Relaxed structures from a DFT study of S on Si's site at the coherent twin boundary on (111) in Si (Fd-3m)

They can include metastable forms, forms that only their symmetry keeps from distorting, and reference structures, such as a clean host or a free molecule. Many lattices were held, and may come from another functional. Learned potentials proposed many of the starting structures, and made any amorphous part.

A periodic cell with the fault and a point defect at one site (1 S and 287 Si atoms), relaxed in r2SCAN:
288
Lattice="11.54 -6.6626 0 0 13.3252 0 0 0 37.7229" pbc="T T T"
Si 5.771 -3.333 2.341
Si 9.617 -3.332 2.343
Si 0 -0.001 2.345
Si 3.847 -0.002 2.343
Si 7.694 -0.001 2.341
Si 1.923 3.331 2.343
Si 5.769 3.329 2.344
Si 9.616 3.33 2.343
Si 0 6.663 2.342
Si 3.847 6.662 2.341
Si 7.694 6.661 2.344
Si 1.925 9.993 2.343
Si 7.695 -4.443 3.128
Si 1.924 -1.111 3.128
Si 5.772 -1.112 3.126
Si 9.618 -1.11 3.126
Si 0 2.219 3.129
Si 3.844 2.218 3.131
Si 7.693 2.22 3.126
Si 1.924 5.552 3.126
Si 5.77 5.55 3.127
Si 9.618 5.551 3.13
Si 0.001 8.885 3.128
Si 3.849 8.882 3.126
Si 5.774 -1.114 5.481
Si 9.617 -1.108 5.482
Si -0.001 2.222 5.485
Si 3.843 2.217 5.491
Si 7.69 2.218 5.482
Si 5.767 5.548 5.482
Si 9.615 5.55 5.487
Si 1.923 5.555 5.481
Si -0.001 8.884 5.489
Si 3.85 8.88 5.482
Si 7.695 8.88 5.488
Si 1.926 12.211 5.485
Si 9.621 -5.555 6.266
Si 3.853 -2.225 6.266
Si 7.697 -2.223 6.268
Si 1.915 1.104 6.268
Si 5.767 1.106 6.268
Si 9.615 1.113 6.269
Si 0.001 4.447 6.266
Si 3.843 4.44 6.268
Si 7.689 4.437 6.267
Si 1.925 7.775 6.268
Si 5.772 7.768 6.269
Si 0.001 11.108 6.267
Si 9.521 -5.493 8.606
Si 7.697 -2.219 8.618
Si 5.765 1.104 8.618
Si 9.613 1.115 8.62
Si 2.011 1.158 8.611
Si 3.84 4.439 8.618
Si 7.68 4.433 8.618
Si 0 4.457 8.618
Si 1.928 7.773 8.618
Si 5.773 7.765 8.62
Si 0.006 10.993 8.607
Si 3.862 11.094 8.618
Si 5.786 -3.34 9.406
Si 9.621 -3.311 9.418
Si 3.857 -0.019 9.42
Si 7.689 0 9.407
Si 1.914 3.346 9.419
Si 5.756 3.322 9.406
Si 9.599 3.329 9.418
Si 7.683 6.646 9.418
Si 0.002 6.677 9.406
Si 3.845 6.657 9.407
Si 1.945 9.986 9.418
S 0.001 13.322 9.407
Si 5.773 -3.333 11.777
Si 9.609 -3.322 11.782
Si 3.859 -0.001 11.783
Si 7.692 -0.001 11.776
Si 1.93 3.34 11.783
Si 5.767 3.328 11.778
Si 9.611 3.32 11.782
Si 0.002 6.664 11.777
Si 3.846 6.66 11.776
Si 7.682 6.662 11.782
Si 1.928 9.981 11.782
Si 0.004 0 11.862
Si 9.604 -5.546 12.543
Si 1.94 1.119 12.547
Si 0 11.087 12.543
Si 7.688 -2.216 12.57
Si 5.777 1.111 12.57
Si 9.616 1.102 12.568
Si -0.001 4.443 12.565
Si 3.852 4.445 12.57
Si 7.691 4.439 12.565
Si 1.926 7.764 12.57
Si 5.764 7.774 12.568
Si 3.849 11.101 12.565
Si 9.624 -5.555 14.904
Si 3.85 -2.223 14.918
Si 7.694 -2.219 14.921
Si 1.921 1.108 14.908
Si 5.773 1.11 14.922
Si 9.617 1.109 14.92
Si 0.001 4.444 14.918
Si 3.849 4.443 14.922
Si 7.692 4.44 14.918
Si 1.926 7.771 14.921
Si 5.77 7.773 14.92
Si 0.002 11.111 14.905
Si 7.696 -4.442 15.696
Si 1.925 -1.111 15.693
Si 5.771 -1.111 15.704
Si 9.618 -1.11 15.704
Si 0.001 2.221 15.693
Si 3.848 2.221 15.698
Si 7.695 2.221 15.703
Si 1.925 5.552 15.704
Si 5.771 5.552 15.704
Si 9.618 5.552 15.692
Si 0.002 8.884 15.696
Si 3.848 8.883 15.704
Si 7.698 -4.443 18.053
Si 1.925 -1.11 18.051
Si 5.772 -1.111 18.058
Si 9.619 -1.11 18.058
Si 0.002 2.22 18.051
Si 3.847 2.22 18.054
Si 7.695 2.221 18.058
Si 1.925 5.552 18.058
Si 5.772 5.552 18.058
Si 9.619 5.553 18.051
Si 0.002 8.886 18.053
Si 3.849 8.884 18.058
Si 5.774 -3.333 18.84
Si 9.62 -3.332 18.84
Si 0.002 0 18.838
Si 3.847 0 18.84
Si 7.695 0 18.842
Si 1.924 3.331 18.84
Si 5.77 3.331 18.841
Si 9.619 3.333 18.84
Si 0.002 6.665 18.84
Si 3.848 6.663 18.842
Si 7.697 6.662 18.84
Si 1.925 9.995 18.84
Si 5.773 -3.332 21.197
Si 9.619 -3.332 21.196
Si 0.002 0 21.195
Si 3.848 0 21.196
Si 7.695 0 21.198
Si 1.925 3.331 21.196
Si 5.772 3.331 21.197
Si 9.619 3.333 21.196
Si 0.002 6.664 21.197
Si 3.849 6.663 21.198
Si 7.697 6.663 21.196
Si 1.925 9.995 21.196
Si 9.619 -5.552 21.982
Si 3.849 -2.221 21.981
Si 7.696 -2.221 21.982
Si 1.925 1.11 21.982
Si 5.771 1.11 21.982
Si 9.619 1.111 21.982
Si 0.002 4.442 21.981
Si 3.848 4.441 21.982
Si 7.695 4.442 21.982
Si 1.925 7.774 21.982
Si 5.773 7.773 21.982
Si 0.002 11.105 21.982
Si 9.619 -5.552 24.338
Si 3.849 -2.221 24.337
Si 7.696 -2.221 24.338
Si 1.925 1.111 24.338
Si 5.772 1.111 24.338
Si 9.619 1.111 24.338
Si 0.002 4.442 24.337
Si 3.849 4.442 24.338
Si 7.696 4.442 24.338
Si 1.926 7.774 24.338
Si 5.773 7.773 24.338
Si 0.002 11.105 24.338
Si 7.696 -4.442 25.123
Si 1.926 -1.11 25.123
Si 5.772 -1.111 25.123
Si 9.619 -1.11 25.123
Si 0.002 2.221 25.123
Si 3.849 2.221 25.123
Si 7.695 2.221 25.123
Si 1.925 5.553 25.123
Si 5.772 5.552 25.123
Si 9.619 5.552 25.123
Si 0.002 8.884 25.123
Si 3.849 8.884 25.123
Si 7.696 -4.442 27.477
Si 1.926 -1.11 27.477
Si 5.772 -1.111 27.477
Si 9.619 -1.11 27.477
Si 0.002 2.221 27.477
Si 3.849 2.221 27.477
Si 7.695 2.221 27.477
Si 1.925 5.552 27.477
Si 5.772 5.552 27.477
Si 9.619 5.552 27.477
Si 0.002 8.884 27.477
Si 3.849 8.884 27.477
Si 5.772 -3.331 28.266
Si 9.619 -3.331 28.265
Si 0.002 0 28.266
Si 3.849 0 28.265
Si 7.695 0 28.265
Si 1.925 3.331 28.265
Si 5.772 3.331 28.266
Si 9.619 3.331 28.265
Si 0.002 6.663 28.266
Si 3.849 6.663 28.265
Si 7.695 6.662 28.265
Si 1.925 9.994 28.265
Si 5.772 -3.332 30.641
Si 9.618 -3.332 30.64
Si 0.002 -0.001 30.64
Si 3.848 -0.001 30.64
Si 7.695 0 30.64
Si 1.925 3.331 30.64
Si 5.772 3.331 30.641
Si 9.618 3.331 30.64
Si 0.002 6.662 30.641
Si 3.848 6.662 30.64
Si 7.695 6.662 30.64
Si 1.925 9.993 30.64
Si 7.695 -4.442 31.429
Si 1.925 -1.111 31.429
Si 5.772 -1.111 31.429
Si 9.619 -1.111 31.429
Si 0.002 2.22 31.429
Si 3.849 2.22 31.429
Si 7.695 2.22 31.429
Si 1.925 5.552 31.429
Si 5.772 5.552 31.429
Si 9.619 5.552 31.429
Si 0.002 8.883 31.429
Si 3.849 8.883 31.429
Si 7.695 -4.443 33.783
Si 1.925 -1.111 33.783
Si 5.771 -1.111 33.783
Si 9.618 -1.111 33.783
Si 0.001 2.22 33.783
Si 3.848 2.22 33.783
Si 7.694 2.22 33.783
Si 1.925 5.552 33.783
Si 5.771 5.551 33.783
Si 9.618 5.551 33.783
Si 0.001 8.883 33.783
Si 3.848 8.883 33.783
Si 9.618 -5.553 34.568
Si 3.848 -2.222 34.567
Si 7.695 -2.222 34.568
Si 1.925 1.11 34.568
Si 5.771 1.11 34.568
Si 9.618 1.11 34.568
Si 0.001 4.441 34.567
Si 3.848 4.441 34.568
Si 7.694 4.441 34.568
Si 1.925 7.773 34.568
Si 5.772 7.772 34.568
Si 0.001 11.104 34.568
Si 9.618 -5.553 36.925
Si 3.847 -2.222 36.923
Si 7.694 -2.222 36.924
Si 1.924 1.109 36.924
Si 5.77 1.109 36.924
Si 9.618 1.11 36.924
Si 0.001 4.441 36.924
Si 3.847 4.44 36.924
Si 7.694 4.44 36.924
Si 1.924 7.773 36.924
Si 5.772 7.772 36.924
Si 0.001 11.104 36.924
Si 5.771 -3.332 37.709
Si 9.618 -3.332 37.71
Si 0.001 -0.001 37.71
Si 3.847 -0.001 37.71
Si 7.694 -0.001 37.708
Si 1.924 3.33 37.71
Si 5.77 3.33 37.71
Si 9.617 3.331 37.71
Si 0.001 6.662 37.709
Si 3.848 6.662 37.708
Si 7.695 6.661 37.71
Si 1.924 9.994 37.71

A periodic cell with the fault and a point defect at one site (1 S and 287 Si atoms), relaxed in r2SCAN:
288
Lattice="11.54 -6.6626 0 0 13.3252 0 0 0 37.7229" pbc="T T T"
Si 11.538 -6.661 2.35
Si 5.769 -3.33 2.343
Si 9.615 -3.33 2.348
Si 3.845 0.001 2.349
Si 7.692 0.001 2.343
Si 11.538 0.002 2.342
Si 1.921 3.333 2.349
Si 5.767 3.332 2.349
Si 9.614 3.333 2.343
Si 3.845 6.665 2.343
Si 7.691 6.664 2.343
Si 1.922 9.996 2.349
Si 7.691 -4.441 3.127
Si 1.922 -1.103 3.138
Si 5.77 -1.11 3.128
Si 9.615 -1.107 3.127
Si 0.003 2.22 3.137
Si 3.839 2.219 3.138
Si 7.692 2.222 3.127
Si 11.537 2.222 3.127
Si 1.921 5.555 3.128
Si 5.768 5.555 3.127
Si 9.613 5.553 3.128
Si 3.846 8.884 3.127
Si 11.524 -4.433 5.499
Si 5.77 -1.11 5.482
Si 9.609 -1.105 5.481
Si 3.856 2.229 5.499
Si 7.696 2.224 5.481
Si 11.536 2.216 5.481
Si 1.921 5.555 5.482
Si 5.772 5.557 5.481
Si 9.612 5.552 5.481
Si 3.845 8.878 5.481
Si 7.684 8.886 5.481
Si 1.921 12.202 5.5
Si 1.919 1.112 6.2
Si 7.691 -2.22 6.268
Si 11.533 -2.21 6.264
Si 5.777 1.111 6.264
Si 9.614 1.112 6.271
Si 7.691 4.443 6.268
Si 11.532 4.435 6.264
Si 3.848 4.451 6.264
Si 1.921 7.775 6.268
Si 5.767 7.773 6.271
Si 9.604 7.773 6.263
Si 3.85 11.097 6.264
Si 9.603 -5.539 8.611
Si 7.678 -2.215 8.62
Si 11.518 -2.215 8.612
S 1.916 1.112 8.601
Si 5.777 1.123 8.612
Si 9.615 1.112 8.623
Si 3.858 4.443 8.612
Si 7.701 4.448 8.621
Si 1.919 7.76 8.62
Si 5.769 7.773 8.623
Si 0.003 11.091 8.611
Si 3.84 11.085 8.612
Si 9.601 -3.325 9.408
Si 3.95 -0.065 9.438
Si 7.686 0.004 9.409
Si 11.536 -0.002 9.411
Si 5.776 3.337 9.409
Si 9.619 3.334 9.41
Si 1.916 3.447 9.433
Si 11.442 6.609 9.432
Si 3.844 6.657 9.409
Si 7.695 6.666 9.41
Si 1.919 9.982 9.408
Si 5.764 9.993 9.411
Si 9.608 -3.329 11.779
Si 3.846 -0.002 11.779
Si 7.686 0.002 11.778
Si 11.536 -0.003 11.779
Si 1.919 3.334 11.777
Si 5.77 3.334 11.779
Si 9.617 3.333 11.779
Si 3.843 6.658 11.778
Si 7.693 6.665 11.779
Si 11.535 6.662 11.777
Si 1.919 9.989 11.779
Si 5.763 9.996 11.779
Si 9.613 -5.548 12.563
Si 7.685 -2.218 12.565
Si 11.532 -2.223 12.563
Si 1.92 1.111 12.565
Si 5.766 1.115 12.564
Si 9.613 1.11 12.564
Si 3.846 4.44 12.563
Si 7.694 4.445 12.565
Si 1.92 7.768 12.565
Si 5.766 7.773 12.564
Si 0 11.103 12.563
Si 3.839 11.102 12.563
Si 9.616 -5.55 14.919
Si 7.691 -2.22 14.919
Si 11.537 -2.223 14.918
Si 1.921 1.111 14.928
Si 5.766 1.113 14.919
Si 9.614 1.111 14.918
Si 3.844 4.44 14.918
Si 7.691 4.442 14.919
Si 1.921 7.774 14.919
Si 5.767 7.773 14.918
Si -0.001 11.106 14.918
Si 3.841 11.105 14.918
Si 11.538 -4.442 15.706
Si 1.92 -1.11 15.706
Si 5.766 -1.11 15.701
Si 9.614 -1.11 15.703
Si 3.844 2.221 15.706
Si 7.691 2.221 15.703
Si 11.536 2.222 15.702
Si 1.92 5.552 15.702
Si 5.767 5.553 15.703
Si 9.614 5.553 15.702
Si 3.844 8.884 15.703
Si 7.69 8.883 15.702
Si 7.692 -4.441 18.059
Si 11.538 -4.441 18.061
Si 1.922 -1.111 18.061
Si 5.768 -1.11 18.057
Si 9.615 -1.11 18.059
Si 3.845 2.222 18.061
Si 7.691 2.221 18.059
Si 11.538 2.222 18.059
Si 1.922 5.552 18.058
Si 5.768 5.553 18.059
Si 9.615 5.553 18.058
Si 3.845 8.884 18.059
Si 11.538 -6.662 18.845
Si 5.769 -3.331 18.844
Si 9.614 -3.331 18.846
Si 3.845 0 18.844
Si 7.691 0 18.843
Si 11.538 0.001 18.844
Si 1.922 3.332 18.845
Si 5.769 3.332 18.846
Si 9.614 3.332 18.844
Si 3.844 6.663 18.844
Si 7.692 6.663 18.844
Si 1.921 9.993 18.845
Si 5.77 -3.331 21.2
Si 9.616 -3.331 21.201
Si -0.001 0 21.201
Si 3.846 0 21.2
Si 7.693 0 21.2
Si 1.923 3.332 21.201
Si 5.77 3.332 21.201
Si 9.616 3.332 21.2
Si 0 6.663 21.2
Si 3.846 6.663 21.2
Si 7.693 6.663 21.2
Si 1.923 9.994 21.201
Si 9.616 -5.552 21.986
Si 3.846 -2.221 21.986
Si 7.692 -2.22 21.986
Si 1.923 1.111 21.986
Si 5.769 1.111 21.986
Si 9.616 1.111 21.985
Si -0.001 4.442 21.986
Si 3.846 4.442 21.986
Si 7.693 4.442 21.986
Si 1.923 7.773 21.986
Si 5.769 7.773 21.985
Si -0.001 11.104 21.986
Si 9.617 -5.551 24.342
Si 3.847 -2.22 24.342
Si 7.693 -2.22 24.342
Si 1.924 1.111 24.342
Si 5.77 1.111 24.342
Si 9.617 1.111 24.341
Si 0 4.443 24.342
Si 3.847 4.442 24.342
Si 7.694 4.443 24.342
Si 1.924 7.773 24.342
Si 5.77 7.774 24.341
Si 0 11.105 24.342
Si 7.693 -4.441 25.127
Si 1.924 -1.11 25.127
Si 5.77 -1.11 25.127
Si 9.617 -1.11 25.127
Si 0 2.221 25.127
Si 3.847 2.221 25.127
Si 7.694 2.221 25.126
Si 1.924 5.553 25.127
Si 5.77 5.553 25.127
Si 9.617 5.553 25.127
Si 0 8.884 25.127
Si 3.847 8.884 25.127
Si 7.694 -4.441 27.481
Si 1.924 -1.109 27.48
Si 5.771 -1.109 27.481
Si 9.617 -1.109 27.481
Si 0.001 2.222 27.481
Si 3.847 2.222 27.48
Si 7.694 2.222 27.48
Si 1.924 5.553 27.481
Si 5.771 5.553 27.481
Si 9.618 5.553 27.481
Si 0.001 8.884 27.481
Si 3.848 8.884 27.48
Si 5.771 -3.33 28.27
Si 9.617 -3.33 28.269
Si 0.001 0.001 28.269
Si 3.847 0.001 28.269
Si 7.694 0.001 28.269
Si 1.924 3.332 28.269
Si 5.771 3.332 28.269
Si 9.617 3.332 28.269
Si 0.001 6.664 28.27
Si 3.847 6.664 28.269
Si 7.694 6.663 28.269
Si 1.924 9.995 28.269
Si 5.771 -3.33 30.644
Si 9.617 -3.33 30.644
Si 0 0.001 30.644
Si 3.847 0.001 30.644
Si 7.694 0.001 30.644
Si 1.924 3.332 30.644
Si 5.77 3.332 30.644
Si 9.617 3.333 30.644
Si 0 6.664 30.644
Si 3.847 6.664 30.644
Si 7.694 6.664 30.644
Si 1.924 9.995 30.644
Si 7.694 -4.441 31.432
Si 1.924 -1.109 31.432
Si 5.771 -1.109 31.433
Si 9.617 -1.109 31.432
Si 0.001 2.222 31.432
Si 3.847 2.222 31.432
Si 7.694 2.222 31.432
Si 1.924 5.554 31.433
Si 5.77 5.553 31.432
Si 9.617 5.553 31.433
Si 0.001 8.885 31.432
Si 3.847 8.885 31.432
Si 7.694 -4.441 33.786
Si 1.923 -1.109 33.786
Si 5.77 -1.109 33.787
Si 9.617 -1.109 33.786
Si 0 2.222 33.786
Si 3.846 2.222 33.786
Si 7.692 2.222 33.786
Si 1.923 5.554 33.787
Si 5.769 5.553 33.786
Si 9.616 5.553 33.787
Si -0.001 8.885 33.786
Si 3.846 8.885 33.786
Si 9.617 -5.551 34.572
Si 3.846 -2.219 34.572
Si 7.694 -2.22 34.571
Si 1.923 1.112 34.572
Si 5.769 1.112 34.571
Si 9.616 1.112 34.57
Si 0 4.443 34.571
Si 3.846 4.443 34.571
Si 7.692 4.443 34.571
Si 1.923 7.775 34.571
Si 5.77 7.775 34.57
Si 0 11.106 34.572
Si 9.616 -5.551 36.928
Si 3.845 -2.219 36.928
Si 7.694 -2.22 36.927
Si 1.922 1.112 36.928
Si 5.768 1.112 36.928
Si 9.615 1.112 36.926
Si -0.001 4.443 36.928
Si 3.845 4.443 36.927
Si 7.69 4.443 36.927
Si 11.539 4.444 36.928
Si 1.922 7.777 36.927
Si 5.769 7.775 36.926
Si 5.769 -3.329 37.711
Si 9.617 -3.33 37.714
Si 0 0.002 37.715
Si 3.845 0.002 37.715
Si 7.692 0.001 37.711
Si 1.922 3.332 37.714
Si 5.767 3.332 37.715
Si 9.615 3.333 37.711
Si -0.001 6.665 37.711
Si 3.845 6.665 37.711
Si 7.692 6.664 37.711
Si 1.922 9.998 37.715

A periodic cell with the fault and a point defect at one site (1 S and 287 Si atoms), relaxed in r2SCAN:
288
Lattice="11.54 -6.6626 0 0 13.3252 0 0 0 37.7229" pbc="T T T"
Si 5.775 -3.333 2.342
Si 9.621 -3.335 2.347
Si 0 -0.001 2.34
Si 3.849 -0.002 2.338
Si 7.698 -0.004 2.342
Si 1.924 3.332 2.339
Si 5.768 3.328 2.348
Si 9.615 3.33 2.342
Si 0.003 6.666 2.342
Si 3.847 6.666 2.342
Si 7.692 6.659 2.342
Si 1.924 9.997 2.348
Si 7.699 -4.446 3.129
Si 1.925 -1.102 3.121
Si 5.774 -1.112 3.127
Si 9.623 -1.113 3.127
Si 0.009 2.216 3.121
Si 3.839 2.215 3.12
Si 7.691 2.217 3.128
Si 5.767 5.55 3.128
Si 9.616 5.55 3.127
Si 1.925 5.554 3.127
Si 0.001 8.887 3.129
Si 3.849 8.887 3.127
Si 7.699 -4.446 5.482
Si 11.437 -4.378 5.452
Si 5.783 -1.118 5.483
Si 9.621 -1.111 5.479
Si 7.691 2.216 5.479
Si 3.947 2.276 5.454
Si 5.766 5.549 5.48
Si 9.608 5.545 5.483
Si 1.925 5.563 5.483
Si 0.002 8.888 5.481
Si 3.85 8.884 5.478
Si 1.929 12.095 5.453
Si 3.867 -2.227 6.274
Si 7.706 -2.227 6.263
S 1.928 1.11 6.273
Si 5.781 1.095 6.275
Si 9.617 1.11 6.264
Si 7.684 4.434 6.263
Si 11.526 4.441 6.274
Si 0.006 4.46 6.274
Si 3.84 4.455 6.275
Si 1.926 7.784 6.264
Si 5.77 7.771 6.264
Si 9.609 7.758 6.274
Si 7.695 -2.223 8.616
Si 11.535 -2.214 8.621
Si 5.78 1.109 8.621
Si 9.618 1.109 8.615
Si 3.853 4.447 8.621
Si 7.693 4.439 8.616
Si 11.537 4.432 8.621
Si 1.924 7.771 8.616
Si 5.771 7.771 8.615
Si 9.609 7.771 8.621
Si 3.852 11.093 8.62
Si 1.924 1.108 8.682
Si 9.616 -3.333 9.405
Si 3.858 -0.008 9.387
Si 7.7 -0.004 9.407
Si 1.924 3.341 9.387
Si 5.772 3.33 9.406
Si 9.612 3.326 9.406
Si 0 6.667 9.407
Si 3.849 6.667 9.407
Si 7.688 6.658 9.407
Si 11.53 6.655 9.388
Si 1.924 9.991 9.405
Si 5.776 9.988 9.407
Si 9.618 -3.334 11.778
Si 0.003 -0.001 11.768
Si 3.845 -0.001 11.767
Si 7.696 -0.003 11.779
Si 1.924 3.326 11.768
Si 5.77 3.329 11.779
Si 9.616 3.328 11.779
Si 0.001 6.662 11.779
Si 3.847 6.662 11.779
Si 7.693 6.66 11.779
Si 1.924 9.992 11.778
Si 5.773 9.991 11.779
Si 3.849 -2.222 12.562
Si 7.695 -2.224 12.567
Si 1.924 1.108 12.557
Si 5.77 1.107 12.562
Si 9.617 1.108 12.567
Si 0.002 4.44 12.562
Si 3.846 4.44 12.562
Si 7.693 4.439 12.567
Si 1.924 7.772 12.567
Si 5.771 7.771 12.567
Si 9.618 7.77 12.562
Si 0 11.103 12.562
Si 9.62 -5.554 14.917
Si 3.848 -2.221 14.917
Si 7.695 -2.223 14.92
Si 1.925 1.109 14.915
Si 5.77 1.108 14.917
Si 9.618 1.109 14.92
Si 0.003 4.439 14.917
Si 3.847 4.439 14.917
Si 7.694 4.44 14.92
Si 1.925 7.772 14.92
Si 5.771 7.771 14.92
Si 0.002 11.104 14.917
Si 7.696 -4.444 15.703
Si 1.925 -1.111 15.702
Si 5.771 -1.112 15.703
Si 9.619 -1.113 15.703
Si 0.002 2.219 15.702
Si 3.847 2.219 15.702
Si 7.693 2.218 15.703
Si 5.77 5.55 15.703
Si 1.924 5.55 15.703
Si 9.618 5.55 15.703
Si 0.001 8.883 15.703
Si 3.848 8.883 15.703
Si 7.695 -4.443 18.059
Si 1.925 -1.111 18.058
Si 5.771 -1.112 18.059
Si 9.619 -1.112 18.058
Si 0.002 2.219 18.058
Si 3.848 2.219 18.058
Si 7.694 2.219 18.058
Si 1.925 5.551 18.059
Si 5.771 5.55 18.058
Si 9.618 5.551 18.059
Si 0.001 8.883 18.059
Si 3.848 8.883 18.058
Si 5.772 -3.333 18.844
Si 9.619 -3.333 18.844
Si 0.002 -0.001 18.844
Si 3.848 -0.001 18.843
Si 7.695 -0.002 18.843
Si 1.925 3.33 18.844
Si 5.771 3.33 18.844
Si 9.618 3.33 18.843
Si 0.002 6.662 18.844
Si 3.848 6.662 18.843
Si 7.695 6.661 18.843
Si 1.925 9.993 18.844
Si 5.772 -3.332 21.199
Si 9.618 -3.332 21.199
Si 0.001 -0.001 21.199
Si 3.848 -0.001 21.199
Si 7.695 -0.001 21.199
Si 1.925 3.33 21.199
Si 5.771 3.33 21.199
Si 9.618 3.33 21.199
Si 0.002 6.662 21.199
Si 3.848 6.662 21.199
Si 7.695 6.662 21.199
Si 1.925 9.993 21.199
Si 9.618 -5.553 21.985
Si 3.848 -2.222 21.985
Si 7.695 -2.222 21.985
Si 1.925 1.109 21.985
Si 5.771 1.109 21.985
Si 9.618 1.109 21.985
Si 0.001 4.441 21.985
Si 3.848 4.441 21.985
Si 7.695 4.441 21.985
Si 1.925 7.772 21.985
Si 5.771 7.772 21.985
Si 0.001 11.103 21.985
Si 9.618 -5.553 24.34
Si 3.848 -2.221 24.34
Si 7.695 -2.221 24.34
Si 1.925 1.11 24.34
Si 5.771 1.11 24.34
Si 9.618 1.11 24.34
Si 0.001 4.441 24.34
Si 3.848 4.441 24.34
Si 7.695 4.441 24.34
Si 1.925 7.772 24.34
Si 5.771 7.772 24.34
Si 0.001 11.104 24.34
Si 7.695 -4.442 25.125
Si 1.924 -1.111 25.125
Si 5.771 -1.111 25.125
Si 9.618 -1.111 25.125
Si 0.001 2.22 25.125
Si 3.848 2.22 25.125
Si 7.694 2.22 25.125
Si 1.925 5.552 25.125
Si 5.771 5.551 25.125
Si 9.618 5.552 25.125
Si 0.001 8.883 25.125
Si 3.848 8.883 25.125
Si 7.694 -4.442 27.479
Si 1.924 -1.111 27.479
Si 5.771 -1.111 27.479
Si 9.618 -1.111 27.479
Si 0.001 2.22 27.479
Si 3.848 2.221 27.478
Si 7.694 2.221 27.479
Si 1.924 5.552 27.479
Si 5.771 5.552 27.479
Si 9.618 5.552 27.479
Si 0.001 8.883 27.479
Si 3.848 8.883 27.479
Si 5.771 -3.332 28.267
Si 9.618 -3.332 28.267
Si 0.001 -0.001 28.267
Si 3.848 0 28.267
Si 7.694 0 28.267
Si 1.924 3.331 28.267
Si 5.771 3.331 28.267
Si 9.618 3.331 28.267
Si 0.001 6.662 28.267
Si 3.848 6.662 28.267
Si 7.694 6.662 28.267
Si 1.924 9.993 28.267
Si 5.771 -3.332 30.642
Si 9.618 -3.331 30.642
Si 0.001 0 30.642
Si 3.848 0 30.641
Si 7.694 0 30.641
Si 1.924 3.331 30.641
Si 5.771 3.331 30.642
Si 9.618 3.331 30.641
Si 0.001 6.662 30.642
Si 3.848 6.662 30.641
Si 7.694 6.662 30.641
Si 1.924 9.993 30.642
Si 7.695 -4.442 31.43
Si 1.925 -1.111 31.43
Si 5.771 -1.11 31.429
Si 9.618 -1.11 31.43
Si 0.001 2.221 31.43
Si 3.848 2.221 31.43
Si 7.695 2.221 31.43
Si 1.925 5.552 31.429
Si 5.771 5.552 31.43
Si 9.618 5.552 31.429
Si 0.001 8.883 31.43
Si 3.848 8.883 31.43
Si 7.695 -4.442 33.784
Si 1.925 -1.111 33.784
Si 5.771 -1.11 33.783
Si 9.618 -1.111 33.784
Si 0.001 2.221 33.784
Si 3.848 2.22 33.784
Si 7.695 2.221 33.784
Si 1.925 5.551 33.783
Si 5.771 5.552 33.784
Si 9.618 5.552 33.783
Si 0.001 8.883 33.784
Si 3.848 8.883 33.784
Si 9.618 -5.553 34.569
Si 3.848 -2.221 34.568
Si 7.695 -2.221 34.568
Si 1.925 1.11 34.568
Si 5.772 1.11 34.568
Si 9.618 1.11 34.568
Si 0.001 4.441 34.568
Si 3.848 4.441 34.568
Si 7.695 4.441 34.568
Si 1.925 7.772 34.568
Si 5.772 7.773 34.568
Si 0.001 11.104 34.568
Si 9.618 -5.553 36.924
Si 3.849 -2.222 36.924
Si 7.696 -2.222 36.923
Si 1.925 1.11 36.925
Si 5.773 1.11 36.923
Si 9.619 1.11 36.925
Si 0.002 4.442 36.924
Si 3.849 4.442 36.923
Si 7.694 4.441 36.924
Si 1.925 7.773 36.923
Si 5.772 7.772 36.925
Si 0.001 11.103 36.924
Si 5.773 -3.332 37.709
Si 9.62 -3.332 37.708
Si 0.001 -0.001 37.708
Si 3.849 -0.001 37.706
Si 7.696 -0.002 37.709
Si 1.925 3.331 37.707
Si 5.771 3.33 37.71
Si 9.617 3.331 37.709
Si 0.003 6.663 37.709
Si 3.848 6.663 37.709
Si 7.695 6.661 37.709
Si 1.925 9.995 37.709
